Relaxed surfaces of FeTi2O5 (Cmcm)

Miller indices refer to the conventional cell with roughly a = 3.8 Å, b = 9.8 Å, c = 10.1 Å. A slab's termination, or an adsorbate's site, needn't be the most stable one. Unless it was free, the lattice is the bulk crystal's, which may come from another functional.

A (023) slab (16 Fe, 80 O and 32 Ti atoms, net moment 0.1 μB), relaxed in r2SCAN:
128
Lattice="7.5058 0 0 1.8764 17.689 0 0 0 25.367" pbc="T T F"
O 1.877 6.584 7.395
O 5.63 6.583 7.395
O 3.753 0.882 7.761
O 7.505 0.881 7.761
O 1.877 3.561 7.961
O 5.63 3.561 7.961
Fe 3.754 2.822 8.142
Fe 7.509 2.822 8.142
O 3.753 8.763 8.067
O 7.506 8.763 8.067
O 1.876 14.828 8.238
O 5.629 14.828 8.238
Ti 1.877 8.149 8.355
Ti 5.63 8.148 8.355
O 3.753 16.548 8.6
O 7.506 16.548 8.6
Ti 1.877 17.058 8.557
Ti 5.63 17.058 8.557
Ti 1.877 5.293 8.69
Ti 5.63 5.292 8.689
Ti 3.753 14.461 8.738
Ti 7.505 14.462 8.738
Fe 3.753 10.574 8.965
Fe 7.506 10.573 8.965
O 3.753 5.109 9.15
O 3.753 12.665 9.107
O 7.506 12.665 9.107
O 7.507 5.11 9.15
O 1.877 10.108 9.424
O 5.63 10.109 9.424
O 1.879 7.162 9.806
O 5.631 7.162 9.806
O 3.753 2.615 10.131
O 7.506 2.615 10.131
O 1.876 17.45 10.416
O 5.629 17.45 10.416
O 3.752 14.726 10.551
O 7.505 14.726 10.551
O 1.877 4.715 10.811
O 5.63 4.715 10.81
Fe 3.752 16.715 10.943
Fe 7.505 16.716 10.943
Ti 3.753 4.384 11.096
Ti 7.506 4.385 11.097
Ti 3.753 12.903 11.144
Ti 7.505 12.902 11.143
O 3.753 10.855 11.221
O 7.506 10.855 11.222
Ti 1.876 10.372 11.381
Ti 5.629 10.372 11.381
O 1.876 12.541 11.36
O 5.629 12.541 11.359
Ti 3.753 1.488 11.531
Ti 7.506 1.488 11.531
Fe 1.878 6.704 11.72
Fe 5.631 6.704 11.72
O 1.876 1.061 11.82
O 5.629 1.061 11.82
O 1.876 8.68 12.013
O 5.629 8.68 12.013
O 3.753 5.978 12.307
O 7.506 5.979 12.307
O 3.753 3.164 12.519
O 7.506 3.164 12.519
O 3.753 16.268 12.848
O 7.505 16.268 12.848
O 3.753 13.454 13.06
O 7.506 13.454 13.06
O 1.877 10.752 13.354
O 5.629 10.752 13.354
O 3.753 0.682 13.547
O 7.506 0.682 13.547
Fe 1.875 12.728 13.647
Fe 5.628 12.728 13.647
Ti 1.877 0.256 13.836
Ti 5.63 0.255 13.836
O 1.876 6.891 14.008
O 5.629 6.891 14.007
Ti 1.877 9.06 13.986
Ti 5.63 9.06 13.986
O 3.753 8.577 14.146
O 7.506 8.577 14.145
Ti 3.753 6.529 14.223
Ti 7.506 6.53 14.224
Ti 3.753 15.048 14.271
Ti 7.505 15.047 14.27
Fe 3.754 2.717 14.424
Fe 7.506 2.717 14.424
O 1.876 14.717 14.557
O 5.629 14.717 14.556
O 3.754 4.706 14.816
O 7.507 4.706 14.816
O 1.877 1.982 14.951
O 5.63 1.982 14.951
O 3.753 16.817 15.236
O 7.505 16.817 15.236
O 1.875 12.27 15.561
O 5.627 12.27 15.561
O 1.876 9.323 15.943
O 5.629 9.324 15.943
O 3.752 14.323 16.217
O 7.505 14.322 16.217
O 3.753 6.767 16.26
O 7.506 6.767 16.26
Fe 3.753 8.858 16.402
Fe 7.506 8.859 16.402
Ti 3.753 4.971 16.629
Ti 7.506 4.971 16.629
Ti 1.876 14.14 16.678
Ti 5.629 14.139 16.677
Ti 1.876 2.374 16.81
Ti 5.629 2.374 16.81
O 3.753 2.884 16.767
O 7.506 2.884 16.767
Ti 1.876 11.284 17.012
Ti 5.628 11.283 17.012
O 1.876 4.605 17.129
O 5.629 4.605 17.129
Fe 3.752 16.61 17.225
Fe 7.503 16.61 17.225
O 3.752 10.669 17.3
O 7.505 10.669 17.3
O 1.875 15.871 17.406
O 5.629 15.871 17.406
O 1.876 0.861 17.606
O 5.63 0.862 17.606
O 1.876 12.849 17.972
O 5.629 12.848 17.972

A (001) slab (8 Fe, 40 O and 16 Ti atoms), relaxed in r2SCAN with the first 32 atoms held:
64
Lattice="5.1987 0 0 -2.4895 6.9998 0 0 0 33.4599" pbc="T T F"
O 3.289 0.74 12.384
Fe 3.105 2.825 12.384
O -0.555 4.24 12.384
Fe -0.739 6.324 12.384
O 1.773 3.338 13.758
O -2.071 6.838 13.758
Ti 3.976 0.473 14.227
Ti 0.132 3.973 14.227
O 4.198 2.399 14.303
O 0.354 5.899 14.303
O 2.355 1.101 15.498
O -1.489 4.6 15.498
Ti 2.577 3.027 15.574
Ti -1.267 6.526 15.574
O 4.78 0.162 16.043
O 0.936 3.661 16.043
Fe 3.448 0.675 17.417
O 3.264 2.76 17.417
Fe -0.396 4.175 17.417
O -0.58 6.26 17.417
O 4.78 0.162 18.792
O 0.936 3.661 18.792
O 2.355 1.101 19.337
Ti 2.577 3.027 19.26
O -1.489 4.6 19.337
Ti -1.267 6.526 19.26
O 4.198 2.399 20.531
O 0.354 5.899 20.531
Ti 3.976 0.473 20.608
Ti 0.132 3.973 20.608
O 1.773 3.338 21.076
O -2.071 6.838 21.076
Fe 3.26 0.753 7.511
O 3.49 2.675 7.498
Fe -0.584 4.253 7.511
O -0.354 6.175 7.498
O 4.778 0.164 8.677
O 0.934 3.664 8.677
Ti 2.536 3.045 9.195
Ti -1.308 6.544 9.195
O 2.287 1.129 9.357
O -1.557 4.628 9.358
Ti 3.965 0.479 10.547
O 4.207 2.397 10.472
Ti 0.121 3.979 10.547
O 0.363 5.897 10.472
O 1.761 3.345 11.018
O -2.083 6.845 11.018
Fe 3.146 2.81 22.386
Fe -0.698 6.31 22.386
O 3.301 0.735 22.464
O -0.543 4.235 22.464
O 1.758 3.344 23.765
O -2.086 6.844 23.766
O 4.199 2.4 24.343
O 0.355 5.9 24.343
Ti 3.905 0.502 24.424
Ti 0.061 4.002 24.424
Ti 2.486 3.063 25.405
Ti -1.358 6.563 25.405
O 2.315 1.117 25.556
O -1.53 4.617 25.556
O 4.807 0.153 26.067
O 0.962 3.652 26.067

A (011) slab (12 Fe, 60 O and 24 Ti atoms), relaxed in r2SCAN:
96
Lattice="7.5058 0 0 -3.753 13.9776 0 0 0 25.104" pbc="T T F"
O 0.001 11.108 7.229
O 3.754 11.108 7.229
Ti -1.877 10.919 7.743
Ti 1.876 10.919 7.743
O 0 3.162 7.971
O 3.753 3.162 7.971
O 1.877 5.395 8.205
O 5.63 5.395 8.205
O -1.876 9.328 8.55
O 1.877 9.328 8.55
Ti 0 4.873 8.616
Ti 3.753 4.873 8.616
Fe -1.877 7.312 8.748
Fe 1.876 7.312 8.748
O 0 0.332 9.06
O 3.753 0.332 9.06
O 0 6.966 9.31
O 3.753 6.966 9.31
O -1.876 11.712 9.415
O 1.877 11.712 9.415
Fe -1.876 13.746 9.405
Fe 1.877 13.746 9.405
Ti 0 2.169 9.505
Ti 3.753 2.169 9.505
O 1.877 2.014 9.959
O 5.63 2.014 9.959
O 0 4.17 10.23
O 3.754 4.17 10.23
Ti -1.877 10.127 10.47
Ti 1.876 10.127 10.47
O 0 9.784 10.723
O 3.753 9.784 10.723
O -1.876 8.107 10.932
O 1.877 8.107 10.932
Ti 0 7.653 11.154
Ti 3.752 7.653 11.154
O -1.879 13.742 11.439
O 1.874 13.742 11.439
O 0 1.967 11.692
O 3.753 1.967 11.692
Ti 1.877 1.634 12.064
Ti 5.63 1.634 12.064
O 0 6.107 12.085
O 3.753 6.107 12.085
Fe -0.001 4.107 12.202
Fe 3.752 4.107 12.202
O -1.875 11.012 12.208
O 1.877 11.012 12.208
O 1.875 3.49 12.896
O 5.628 3.49 12.896
Fe 0.001 10.395 12.902
Fe 3.754 10.395 12.902
O 0 8.395 13.018
O 3.753 8.395 13.018
Ti -1.877 12.868 13.04
Ti 1.876 12.868 13.04
O 0 12.535 13.412
O 3.753 12.535 13.412
O 1.879 0.759 13.665
O 5.632 0.759 13.665
Ti 0 6.849 13.95
Ti 3.753 6.849 13.95
O 1.876 6.395 14.172
O 5.629 6.395 14.172
O 0 4.718 14.381
O 3.753 4.718 14.381
Ti 1.877 4.375 14.634
Ti 5.63 4.375 14.634
O -0.001 10.331 14.874
O 3.752 10.331 14.874
O -1.877 12.488 15.145
O 1.876 12.488 15.145
Ti 0 12.333 15.599
Ti 3.753 12.333 15.599
Fe 1.876 0.756 15.699
Fe 5.629 0.756 15.699
O 1.876 2.79 15.689
O 5.629 2.79 15.689
O 0 7.536 15.794
O 3.753 7.536 15.794
O 0 0.192 16.044
O 3.753 0.192 16.044
Fe -1.876 7.19 16.356
Fe 1.877 7.19 16.356
Ti 0 9.629 16.488
Ti 3.753 9.629 16.488
O 1.876 5.174 16.554
O 5.629 5.174 16.554
O -1.877 9.107 16.899
O 1.876 9.107 16.899
O 0 11.34 17.133
O 3.753 11.34 17.133
Ti 1.877 3.583 17.361
Ti 5.629 3.583 17.361
O -0.001 3.394 17.875
O 3.752 3.394 17.875

A (010) slab (12 Fe, 60 O and 24 Ti atoms), relaxed in r2SCAN:
96
Lattice="7.5058 0 0 0 10.0673 0 0 0 30.3409" pbc="T T F"
Fe 0 7.55 7.886
Fe 3.753 7.55 7.886
O 1.877 7.55 8.191
O 5.63 7.55 8.192
O 0.001 5.638 8.499
O 3.754 5.638 8.499
O 0.001 9.463 8.499
O 3.754 9.463 8.499
Ti 1.876 5.602 9.111
Ti 5.629 5.602 9.111
Ti 1.876 9.499 9.111
Ti 5.629 9.499 9.111
O 1.877 1.103 9.858
O 5.63 1.103 9.858
O 1.877 3.931 9.858
O 5.63 3.931 9.858
O 1.877 6.197 10.789
O 5.629 6.197 10.789
O 1.877 8.904 10.789
O 5.629 8.904 10.789
Ti 1.877 0.702 11.615
Ti 5.63 0.702 11.615
Ti 1.877 4.332 11.615
Ti 5.63 4.332 11.615
O 0 0.602 12.112
O 3.753 0.602 12.112
O 0 4.431 12.112
O 3.753 4.431 12.112
Fe 1.878 7.55 12.243
Fe 5.631 7.55 12.243
O 1.876 2.517 12.392
O 5.629 2.517 12.392
O 0.001 7.55 13.142
O 3.754 7.55 13.142
Fe 0.001 2.517 13.305
Fe 3.754 2.517 13.305
O 1.877 5.625 13.365
O 5.63 5.625 13.365
O 1.877 9.476 13.365
O 5.63 9.476 13.365
Ti 0 5.695 13.854
Ti 3.753 5.695 13.854
Ti 0 9.406 13.854
Ti 3.753 9.406 13.854
O 0 1.14 14.725
O 3.753 1.14 14.725
O 0 3.893 14.725
O 3.753 3.893 14.725
O 0 6.174 15.616
O 3.753 6.174 15.616
O 0 8.927 15.616
O 3.753 8.927 15.616
Ti 0 0.662 16.487
Ti 3.753 0.662 16.487
Ti 0 4.372 16.487
Ti 3.753 4.372 16.487
O 1.876 0.591 16.976
O 5.629 0.591 16.976
O 1.876 4.442 16.976
O 5.629 4.442 16.976
Fe -0.001 7.55 17.036
Fe 3.752 7.55 17.036
O -0.001 2.517 17.198
O 3.752 2.517 17.198
O 1.876 7.55 17.948
O 5.629 7.55 17.948
Fe 1.875 2.517 18.098
Fe 5.628 2.517 18.098
O 0 5.636 18.229
O 3.753 5.636 18.229
O 0 9.465 18.229
O 3.753 9.465 18.229
Ti 1.876 5.735 18.725
Ti 5.629 5.735 18.725
Ti 1.876 9.366 18.725
Ti 5.629 9.366 18.725
O 1.876 1.164 19.552
O 5.629 1.164 19.552
O 1.876 3.87 19.552
O 5.629 3.87 19.552
O 1.876 6.137 20.483
O 5.629 6.137 20.483
O 1.876 8.964 20.483
O 5.629 8.964 20.483
Ti 1.877 0.568 21.23
Ti 5.63 0.568 21.23
Ti 1.877 4.466 21.23
Ti 5.63 4.466 21.23
O 3.752 0.604 21.842
O 7.505 0.604 21.842
O 3.752 4.429 21.842
O 7.505 4.429 21.842
O 1.876 2.517 22.149
O 5.629 2.517 22.149
Fe 0 2.517 22.454
Fe 3.753 2.517 22.454

A (111) slab (16 Fe, 80 O and 32 Ti atoms), relaxed in r2SCAN:
128
Lattice="10.3974 0 0 3.8441 10.6583 0 0 0 27.553" pbc="T T F"
O 5.221 0.971 7.063
O 10.42 0.971 7.063
Fe 1.165 2.248 7.743
Fe 6.363 2.248 7.743
O 2.636 4.827 7.68
O 7.835 4.827 7.68
O 6.49 9.849 7.992
O 11.688 9.849 7.992
Ti 3.827 0.584 8.084
Ti 9.026 0.584 8.084
O 5.41 3.842 8.067
O 10.609 3.842 8.067
O 2.92 2.182 8.558
O 8.119 2.182 8.558
Ti 6.449 5.513 8.738
Ti 11.647 5.513 8.738
Ti 3.791 4.146 8.91
Ti 8.99 4.146 8.91
O 6.986 7.287 9.018
O 12.184 7.287 9.018
O 4.647 5.775 9.38
O 9.846 5.775 9.38
O 4.355 0.014 9.723
O 9.554 0.014 9.723
Ti 6.463 9.027 9.661
Ti 11.661 9.027 9.661
O 2.181 4.844 10.129
O 7.38 4.844 10.129
O 4.764 8.47 10.121
O 9.962 8.47 10.121
Fe 3.416 7.029 10.265
Fe 8.615 7.029 10.265
Fe 3.122 1.49 10.743
Fe 8.321 1.49 10.743
O 5.713 10.637 10.734
O 10.912 10.637 10.734
O 4.153 3.335 10.795
O 9.352 3.335 10.795
Ti 4.092 10.002 11.191
Ti 9.29 10.002 11.191
O 7.596 8.652 11.269
O 12.795 8.652 11.269
O 1.727 2.573 11.627
O 6.926 2.573 11.627
Ti 2.528 4.354 11.98
Ti 7.727 4.354 11.98
O 4.665 0.974 12.086
O 9.864 0.974 12.086
O 3.225 6.227 12.197
O 8.424 6.227 12.197
Ti 5.243 2.813 12.299
Ti 10.441 2.813 12.299
O 6.102 4.627 12.692
O 11.3 4.627 12.692
Ti 7.759 7.901 13.049
Ti 12.958 7.901 13.049
O 4.236 9.277 12.955
O 9.435 9.277 12.955
O 3.705 3.778 13.338
O 8.904 3.778 13.338
Fe 4.766 5.803 13.538
Fe 9.965 5.803 13.538
O 6.12 7.246 13.514
O 11.318 7.246 13.514
Fe 4.496 0.259 14.015
Fe 9.695 0.259 14.015
O 6.987 9.474 14.039
O 12.185 9.474 14.039
O 5.558 2.283 14.215
O 10.756 2.283 14.215
Ti 5.347 8.819 14.504
Ti 10.546 8.819 14.504
O 3.672 7.442 14.598
O 8.87 7.442 14.598
O 3.161 1.434 14.861
O 8.359 1.434 14.861
Ti 4.02 3.249 15.254
Ti 9.218 3.249 15.254
O 4.682 10.493 15.356
O 9.881 10.493 15.356
O 4.597 5.087 15.467
O 9.796 5.087 15.467
Ti 1.536 1.707 15.573
Ti 6.734 1.707 15.573
O 2.336 3.488 15.926
O 7.535 3.488 15.926
O 5.51 8.068 16.284
O 10.709 8.068 16.284
Ti 3.816 6.718 16.362
Ti 9.015 6.718 16.362
O 5.109 2.726 16.758
O 10.308 2.726 16.758
Fe 6.141 4.571 16.81
Fe 11.339 4.571 16.81
O 2.195 6.083 16.819
O 7.393 6.083 16.819
Fe 4.491 9.691 17.288
Fe 9.69 9.691 17.288
O 1.882 1.217 17.424
O 7.081 1.217 17.424
O 3.144 8.249 17.432
O 8.343 8.249 17.432
O 4.907 6.047 17.83
O 10.106 6.047 17.83
Ti 6.644 7.693 17.892
Ti 11.843 7.693 17.892
O 4.615 0.286 18.173
O 9.814 0.286 18.173
O 6.121 9.432 18.535
O 11.319 9.432 18.535
Ti 5.471 1.915 18.643
Ti 10.67 1.915 18.643
Ti 2.814 0.548 18.815
Ti 8.012 0.548 18.815
O 6.342 3.88 18.995
O 11.541 3.88 18.995
O 3.852 2.219 19.486
O 9.051 2.219 19.486
Ti 5.435 5.477 19.469
Ti 10.634 5.477 19.469
O 6.617 6.871 19.561
O 11.816 6.871 19.561
Fe 2.899 3.814 19.81
Fe 8.098 3.814 19.81
O 1.428 1.234 19.873
O 6.626 1.234 19.873
O 4.041 5.09 20.49
O 9.24 5.09 20.49
